Relaxed surfaces of BiLu3Mo2O12 (P2)

Miller indices refer to the conventional cell with roughly a = 7.6 Å, b = 5.3 Å, c = 11.3 Å, beta = 104.2°. A slab's termination, or an adsorbate's site, needn't be the most stable one. Unless it was free, the lattice is the bulk crystal's, which may come from another functional.

A (100) slab (4 Bi, 12 Lu, 8 Mo and 48 O atoms), relaxed in r2SCAN+U with the first 34 atoms held:
72
Lattice="5.3271 0 0 0 11.255 0 0 0 30.2074" pbc="T T F"
O 0.279 4.036 11.895
O 5.129 9.711 11.869
O 2.814 3.844 12.642
O 2.485 9.509 12.556
O 2.887 0.666 12.914
Lu 4.364 2.295 12.909
Lu 0.975 7.934 12.914
O 2.467 6.315 13.044
Mo 3.966 10.206 13.438
O 0.071 0.329 13.476
Mo 1.365 4.6 13.535
O 5.289 5.932 13.61
O 4.499 8.53 14.058
O 0.742 2.991 14.182
O 1.928 8.105 14.993
Bi 1.649 0.939 15.104
O 3.52 2.481 15.065
Lu 3.637 6.566 15.104
O 3.52 10.652 15.142
O 1.928 5.027 15.215
O 0.742 10.142 16.025
O 4.499 4.603 16.15
O 5.289 7.201 16.597
O 0.071 1.549 16.731
Mo 1.365 8.532 16.673
Mo 3.966 2.927 16.77
O 2.467 6.818 17.164
O 2.887 1.212 17.293
Lu 0.975 5.199 17.293
Lu 4.364 10.838 17.299
O 2.814 9.289 17.566
O 2.485 3.624 17.651
O 5.129 3.422 18.338
O 0.279 9.096 18.312
O 3.25 0.553 7.64
O 1.926 6.423 7.557
Bi 1.415 9.981 8.018
O 4.886 2.454 8.486
O 0.433 8.248 8.663
Mo 3.965 1.111 9.116
O 5.291 5.243 9.233
Mo 1.394 6.404 9.159
O 5.224 10.852 9.244
O 2.367 4.866 9.806
O 2.552 10.241 9.756
Lu 0.911 3.329 10.003
O 2.504 1.718 10.06
O 2.754 7.368 10.11
Lu 4.292 8.828 10.127
O 5.128 1.533 10.95
O 0.191 7.205 11.027
Bi 3.924 5.646 11.342
Lu 1.358 0.023 11.434
Bi 3.971 7.497 18.743
Lu 1.416 1.854 18.863
O 5.154 0.334 19.176
O 0.452 5.905 19.345
O 2.48 0.181 20.087
Lu 0.927 9.987 20.142
O 2.99 2.633 20.215
Lu 4.516 4.146 20.266
O 2.601 8.471 20.343
O 2.914 5.707 20.422
O 0.068 2.246 20.907
Mo 3.921 1.097 20.988
O 0.086 7.891 21.056
Mo 1.42 6.45 21.174
O 4.674 10.503 21.557
O 0.476 5.164 21.873
Lu 3.77 8.664 22.007
O 3.39 1.262 22.582
O 2.204 7.199 22.618

A (001) slab (4 Bi, 12 Lu, 8 Mo and 48 O atoms), relaxed in r2SCAN+U with the first 32 atoms held:
72
Lattice="7.6081 0 0 0 10.6543 0 0 0 26.1468" pbc="T T F"
O 6.936 2.842 11.1
O 6.936 8.169 11.1
Lu 2.012 0.963 11.218
Lu 2.012 6.29 11.218
O 7.551 0.198 11.466
O 7.551 5.525 11.466
Mo 5.909 1.362 11.558
O 4.147 1.807 11.57
Mo 5.909 6.689 11.558
O 4.147 7.134 11.57
O 1.615 2.44 12.797
O 1.615 7.767 12.797
O 5.531 5.256 12.884
O 5.531 10.583 12.884
Bi 3.804 3.678 13.073
Lu 0 3.939 13.073
Bi 3.804 9.005 13.073
Lu 0 9.266 13.073
O 5.993 2.44 13.349
O 2.077 5.256 13.263
O 5.993 7.767 13.349
O 2.077 10.583 13.263
Mo 1.699 1.362 14.589
O 3.461 1.807 14.577
Mo 1.699 6.689 14.589
O 3.461 7.134 14.577
O 0.057 0.198 14.681
O 0.057 5.525 14.681
Lu 5.596 0.963 14.929
Lu 5.596 6.29 14.929
O 0.673 2.842 15.047
O 0.673 8.169 15.047
O 2.97 4.24 7.456
Bi 1.482 6.798 7.546
O 6.819 3.036 7.821
O 3.714 0.113 7.902
Lu 5.23 1.841 8.004
O 7.599 7.999 8.064
O 2.693 7.75 8.994
O 5.089 8.912 9.061
Mo 2.869 3.86 9.154
O 1.316 5.328 9.153
Mo 3.421 9.503 9.154
O 4.632 3.341 9.294
O 1.592 10.21 9.411
O 1.913 2.424 9.452
Lu 6.885 4.284 9.481
Lu 7.17 9.523 9.497
O 5.857 0.804 9.731
O 5.643 5.998 9.909
O 3.112 4.564 10.887
O 3.559 9.986 10.929
O 4.049 4.658 15.218
O 4.496 9.891 15.259
O 1.965 0.671 16.237
O 1.752 6.131 16.416
Lu 0.439 4.196 16.65
O 6.016 4.883 16.735
O 5.695 7.751 16.695
Lu 0.723 9.611 16.666
O 2.976 8.668 16.852
O 6.292 0.001 16.994
Mo 4.187 4.176 16.993
Mo 4.739 9.187 16.993
O 2.519 3.584 17.086
O 4.915 2.423 17.153
O 0.009 2.672 18.083
Lu 2.378 7.169 18.143
O 3.895 5.44 18.244
O 0.789 8.363 18.326
Bi 6.126 1.471 18.601
O 4.638 9.567 18.691

A (013) slab (8 Bi, 24 Lu, 16 Mo and 96 O atoms), relaxed in r2SCAN+U with the first 59 atoms held:
144
Lattice="7.6081 0 0 -2.7778 19.3485 0 0 0 27.2561" pbc="T T F"
O 4.473 18.786 11.486
O 2.077 8.848 11.574
O 3.461 11.14 11.601
O -1.459 15.108 11.665
Mo 3.187 1.054 11.899
Mo 1.699 10.779 11.862
Lu 0.631 14.417 11.888
Lu 2.415 17.67 11.926
Lu 6.978 1.572 11.967
O 4.147 5.045 12.12
Bi -1.389 17.425 12.094
O 4.921 0.59 12.217
Lu 0 7.653 12.16
Lu 2.012 4.149 12.305
Bi 3.804 7.438 12.307
Mo 5.909 4.67 12.361
Lu 5.596 10.641 12.368
Mo 4.421 14.291 12.395
O 0.057 9.87 12.594
O 2.688 13.826 12.711
O 4.019 16.167 12.654
O 1.615 6.26 12.777
O 5.473 12.805 12.788
O -0.057 3.657 12.941
O 3.418 2.538 12.969
O 2.135 0.146 13.139
O 0.811 16.445 13.061
O 5.993 6.571 13.233
O 4.191 9.436 13.626
O 1.886 11.34 13.63
O 0.357 14.087 14.051
O 6.936 1.235 14.151
O 2.944 18.177 14.197
O 5.531 4.235 14.264
O 0.673 7.86 14.408
O -1.318 16.98 14.407
O 4.473 14.386 14.488
O 2.077 4.448 14.577
O 3.461 6.74 14.604
O -1.459 10.708 14.668
Mo 1.699 6.379 14.865
Lu 0.631 10.017 14.891
Lu 2.415 13.27 14.929
Mo 0.41 16.002 14.902
Lu 4.2 16.52 14.969
O 4.147 0.645 15.123
Bi -1.389 13.025 15.097
Lu 0 3.253 15.163
O 2.143 15.538 15.22
Bi 3.804 3.038 15.31
Lu -0.766 19.098 15.308
Mo 5.909 0.27 15.364
Lu 5.596 6.241 15.371
Mo 4.421 9.891 15.398
O 0.057 5.47 15.597
O 2.688 9.426 15.714
O 4.019 11.767 15.657
O 1.615 1.859 15.78
O 5.473 8.405 15.791
O 4.051 18.581 7.54
O 2.119 6.42 7.932
O 0.844 16.487 8.149
O 3.346 3.757 8.154
O 5.834 7.465 8.197
O -0.645 9.993 8.288
O 1.807 13.458 8.326
O 5.718 13.065 8.373
O -0.473 3.766 8.502
O 3.523 15.489 8.466
O 1.444 0.155 8.775
O 4.198 9.46 8.869
Mo 1.845 15.181 8.906
Bi 1.232 2.355 9.035
Mo 3.094 5.398 9.008
Lu 5.254 2.957 9.149
Lu -0.575 5.839 9.054
Lu 0.551 18.511 9.064
Mo 5.918 8.919 9.203
Lu 0.013 12.169 9.246
Mo 4.44 18.674 9.18
O 4.978 5.149 9.296
Bi 4.155 11.931 9.287
Lu 2.089 8.583 9.397
Lu -1.991 14.97 9.397
O 6.863 1.296 9.567
O -2.076 17.193 9.558
O 2.675 18.287 9.701
O 1.532 10.62 9.833
O 0.038 14.352 9.751
O 0.151 7.805 9.857
O 3.64 1.371 10.026
O 1.864 4.677 10.139
O 3.347 6.945 10.123
O 5.883 11.188 10.295
O 4.16 13.839 10.596
O 1.971 15.734 10.678
O 5.634 8.627 11.125
O 0.38 18.397 11.1
O 5.678 3.18 11.237
O -0.647 5.589 11.181
O 1.466 2.08 11.271
O 0.666 12.276 11.422
O 4.785 18.547 15.921
O -0.596 15.091 16.139
O 0.61 17.476 16.095
O 5.961 2.285 16.161
O 0.77 12.024 16.159
O 4.199 4.992 16.576
O 1.967 6.845 16.63
O 0.322 9.554 17.022
O 2.912 13.782 17.075
O 4.408 15.995 17.055
O 2.797 19.302 17.219
O -1.548 12.864 17.449
O 4.444 9.996 17.455
O 2.031 0.01 17.621
O 3.515 2.31 17.641
O 6.166 6.36 17.582
O 0.477 3.373 17.69
Lu 2.342 8.737 17.828
Lu 4.103 12.104 17.845
Lu 0.592 5.686 17.881
Mo 0.467 11.668 18.046
Mo 1.713 1.938 18.085
Lu 4.815 18.263 18.083
Lu 5.848 2.221 18.198
Bi -1.177 8.526 18.226
Lu -0.776 14.764 18.23
O 1.346 15.618 18.249
Mo 4.206 5.47 18.338
Mo 3.229 15.283 18.271
Bi 0.781 17.828 18.306
O 2.11 10.983 18.488
O -0.066 1.006 18.628
O 3.961 7.223 18.722
O -1.084 16.885 18.671
O 2.581 4.961 18.771
O 0.762 7.601 18.859
O 0.612 13.202 18.912
O -0.724 10.855 19.033
O 5.304 4.271 19.126
O 3.381 16.91 19.136
O 4.198 14.182 19.279
O 2.066 2.096 19.726

A (21-1) slab (8 Bi, 24 Lu, 16 Mo and 96 O atoms), relaxed in r2SCAN+U with the first 59 atoms held:
144
Lattice="12.4521 0 0 -6.1968 11.5008 0 0 0 27.4772" pbc="T T F"
O 1.59 7.529 11.646
O -1.402 8.321 11.561
O 1.837 2.744 11.702
Lu 9.867 2.727 11.688
Mo 6.621 8.916 11.834
O 5.3 5.001 11.935
Lu -2.682 6.426 11.924
O 1.706 10.235 11.898
Mo 0.402 8.905 11.951
Bi 6.77 0.881 12.097
Lu 3.941 3.23 12.115
Lu 0.594 0.963 12.165
O -4.088 8.339 12.16
Lu -2.777 10.127 12.163
Bi 3.833 6.894 12.316
O -0.515 3.027 12.405
Mo 0.748 4.391 12.395
Mo 7.021 4.489 12.351
Lu 3.769 10.63 12.577
O -0.538 5.709 12.688
O -0.676 10.548 12.683
O 2.607 4.957 12.818
O 9.042 4.376 12.896
O 8.923 1.212 12.996
O 6.027 7.662 13.007
O 6.046 2.87 13.135
O 5.988 10.338 13.072
O 2.641 0.42 13.195
O 0.257 8.359 13.684
O 3.24 8.724 13.793
O 6.958 5.17 14.084
O -2.549 6.822 14.202
O 3.59 2.761 14.256
O 0.633 1.262 14.365
O 0.799 4.355 14.409
O -2.525 9.512 14.358
O 7.074 0.515 14.648
O 3.869 11.225 14.733
Lu -0.306 6.422 14.774
O 4.116 6.439 14.789
Mo 2.645 1.111 14.921
Mo 8.878 1.1 15.038
O 10.181 2.43 14.985
O 7.579 8.696 15.021
Lu -0.403 10.121 15.011
O 4.388 0.533 15.246
Lu 5.698 2.322 15.25
Bi 9.049 4.577 15.183
Lu 6.22 6.926 15.202
Lu 2.873 4.659 15.252
Mo -3.152 8.185 15.438
Bi 6.112 10.59 15.402
O 1.764 6.723 15.492
Mo 3.027 8.086 15.482
Lu -0.207 2.825 15.663
O 7.799 2.742 15.77
O 1.741 9.404 15.775
O 4.886 8.652 15.904
O -1.131 8.071 15.983
O 3.699 4.921 7.472
O 11.102 1.256 7.607
O 9.191 4.891 8.111
O -0.671 11.001 8.065
O 5.529 2.229 8.187
O -4.09 8.789 8.241
O 5.457 6.93 8.259
O 2.435 8.543 8.367
O 3.049 1.034 8.54
O -0.588 3.771 8.471
O -0.493 6.416 8.55
Bi -2.003 8.675 8.772
Lu 1.349 10.372 8.809
O 6.396 4.682 8.938
Mo -1.671 5.068 8.937
Mo 4.608 5.29 8.856
O 5.774 10.523 8.857
Mo 4.804 0.877 9.028
Lu 7.591 6.7 9.003
Lu 7.59 2.787 9.079
Lu 4.477 8.741 9.127
Lu -4.548 10.763 9.094
Mo 10.947 0.663 9.183
O 3.366 10.941 9.183
Bi 1.591 3.071 9.358
Lu 1.425 7.074 9.502
O 9.638 2.129 9.57
O 7.003 0.784 9.746
O 0.458 1.295 9.737
O -2.793 6.917 9.747
O 3.599 6.598 9.935
O 0.342 8.952 9.95
O 3.823 4 9.973
O -2.466 10.399 9.972
O 6.562 8.21 10.181
O 0.957 4.953 10.623
O -1.98 4.66 10.659
O 4.654 1.416 10.825
O 7.63 3.102 11.152
O 7.65 5.778 11.208
O -4.861 10.573 11.194
O 10.97 0.685 11.321
O 4.519 9.03 11.288
O -1.296 4.872 15.937
O -4.141 11.394 16.109
O 2.039 2.549 16.206
O 8.315 6.586 16.204
O 4.926 4.185 16.378
O 8.679 0.544 16.826
O 11.591 0.97 16.851
O -3.178 8.917 17.132
O -0.263 10.493 17.208
O 5.9 6.528 17.306
O 5.841 1.718 17.365
O 3.132 8.075 17.444
O 2.713 4.793 17.498
O 6.301 10.185 17.588
O -0.107 3.412 17.791
O 9.41 3.907 17.844
Lu 1.969 10.029 17.908
Lu 7.916 2.288 18.002
Mo 4.967 4.796 18.143
O 0.02 6.081 18.179
Lu 5.281 8.401 18.203
O 3.448 0.915 18.257
Lu 7.909 6.383 18.303
Bi -1.046 8.047 18.279
Mo 5.269 0.195 18.421
Bi 2.24 2.766 18.364
Mo -1.39 4.636 18.356
Lu -4.202 10.278 18.425
Mo 11.263 0.338 18.505
Lu 2.08 6.604 18.527
O 6.727 4.428 18.602
O -2.441 6.337 18.561
O 4.02 10.284 18.755
O 1.069 8.476 18.987
O 10.018 1.438 19.073
O 4.326 3.468 19.121
O 4.219 6.195 19.149
O 7.334 8.283 19.059
O 6.797 0.459 19.336
O -1.881 10.424 19.311
O 0.31 0.463 19.442
O -1.284 4.3 20.003

A (11-1) slab (6 Bi, 18 Lu, 12 Mo and 72 O atoms), relaxed in r2SCAN+U with the first 43 atoms held:
108
Lattice="9.2877 0 0 3.9568 11.2532 0 0 0 28.2279" pbc="T T F"
O 9.386 8.664 11.849
O 5.305 5.597 11.853
O 11.503 10.791 11.993
O 9.974 5.631 12.062
O 2.887 7.629 12.149
O 6.679 10.722 12.073
Bi 9.183 11.049 12.239
Mo 2.173 1.434 12.535
O 9.448 1.527 12.523
O 2.02 3.29 12.625
Mo 8.84 7.09 12.64
O 7.147 7.73 13.079
O 3.871 1.582 13.164
O 5.925 3.584 13.249
Lu 9.245 3.763 13.286
O 4.024 9.647 13.251
O 8.165 5.577 13.924
Lu 6.157 9.545 13.855
O 3.314 5.607 13.966
O 9.937 7.449 14.05
Lu 8.491 0.28 14.147
Bi 5.894 5.883 14.053
O 1.66 0.491 14.209
O 8.39 10.017 14.286
O 6.309 0.622 14.371
Lu 2.881 7.883 14.352
Lu 5.137 2.395 14.934
O 8.413 2.509 14.905
O 4.992 7.839 15.011
O 10.384 4.582 15.1
O 11.268 9.747 15.129
O 3.007 2.889 15.418
Mo 2.838 4.714 15.617
Mo 9.578 10.344 15.622
O 4.877 4.601 15.75
Lu 9.18 6.36 15.932
O 11.537 6.672 16.082
O 6.331 9.738 16.079
O 4.49 0.612 16.222
O 8.954 0.543 16.303
O 6.919 6.705 16.291
O 9.119 8.703 16.378
Bi 2.17 0.87 16.468
O 9.32 10.981 6.954
O 3.22 7.356 7.28
O 2.669 4.587 7.549
O 2.981 0.478 8.317
Mo 2.573 6.173 8.344
Bi 12.024 10.25 8.294
Mo 4.854 0.538 8.378
O 4.778 2.292 8.356
O 10.152 6.812 8.588
O 6.904 0.535 8.982
Lu 2.546 2.797 9.047
O 9.558 2.51 9.162
O 6.947 8.489 9.2
Bi 8.949 4.544 9.621
O 3.766 6.321 9.735
Lu 9.001 8.302 9.708
O 6.318 4.596 9.814
O 11.396 8.976 9.923
O 8.647 10.574 9.895
O 4.028 10.793 9.897
O 1.792 4.616 9.962
Lu 6.284 10.403 9.962
Lu 5.939 6.792 10.161
Lu 8.291 1.445 10.612
O 2.255 1.397 10.71
O 4.088 3.494 10.845
O 8.067 6.69 10.815
O 4.949 8.732 10.958
O 6.132 1.854 11.169
Mo 5.816 3.662 11.316
O 8.074 3.586 11.38
Mo 3.287 9.241 11.447
Lu 2.912 5.243 11.722
O 6.355 2.61 16.718
Mo 8.429 2.494 16.84
Mo 5.799 8.138 16.83
O 8.206 4.338 16.954
O 4.091 8.696 17.25
O 2.837 4.665 17.442
O 10.256 10.745 17.427
O 10.125 2.65 17.482
Lu 6.076 4.708 17.662
Lu 12.408 10.638 18.047
Lu 5.405 1.39 18.239
O 9.705 6.777 18.152
O 7.013 8.699 18.24
O 5.314 6.768 18.319
Bi 2.623 7.002 18.282
O 3.203 1.386 18.371
O 7.829 1.541 18.388
Lu 9.289 8.987 18.571
O 5.192 11.012 18.695
O 4.833 3.444 18.939
O 11.377 8.969 19.047
Lu 2.695 3.298 19.083
O 7.407 5.425 19.474
O 8.424 10.836 19.57
O 10.603 4.899 19.832
Lu 6.518 7.608 19.907
Mo 6.606 11.132 19.854
Mo 9.054 5.827 20.136
O 8.646 7.668 20.337
O 2.408 1.287 20.835
O 6.228 9.612 20.764
O 8.88 5.451 21.775
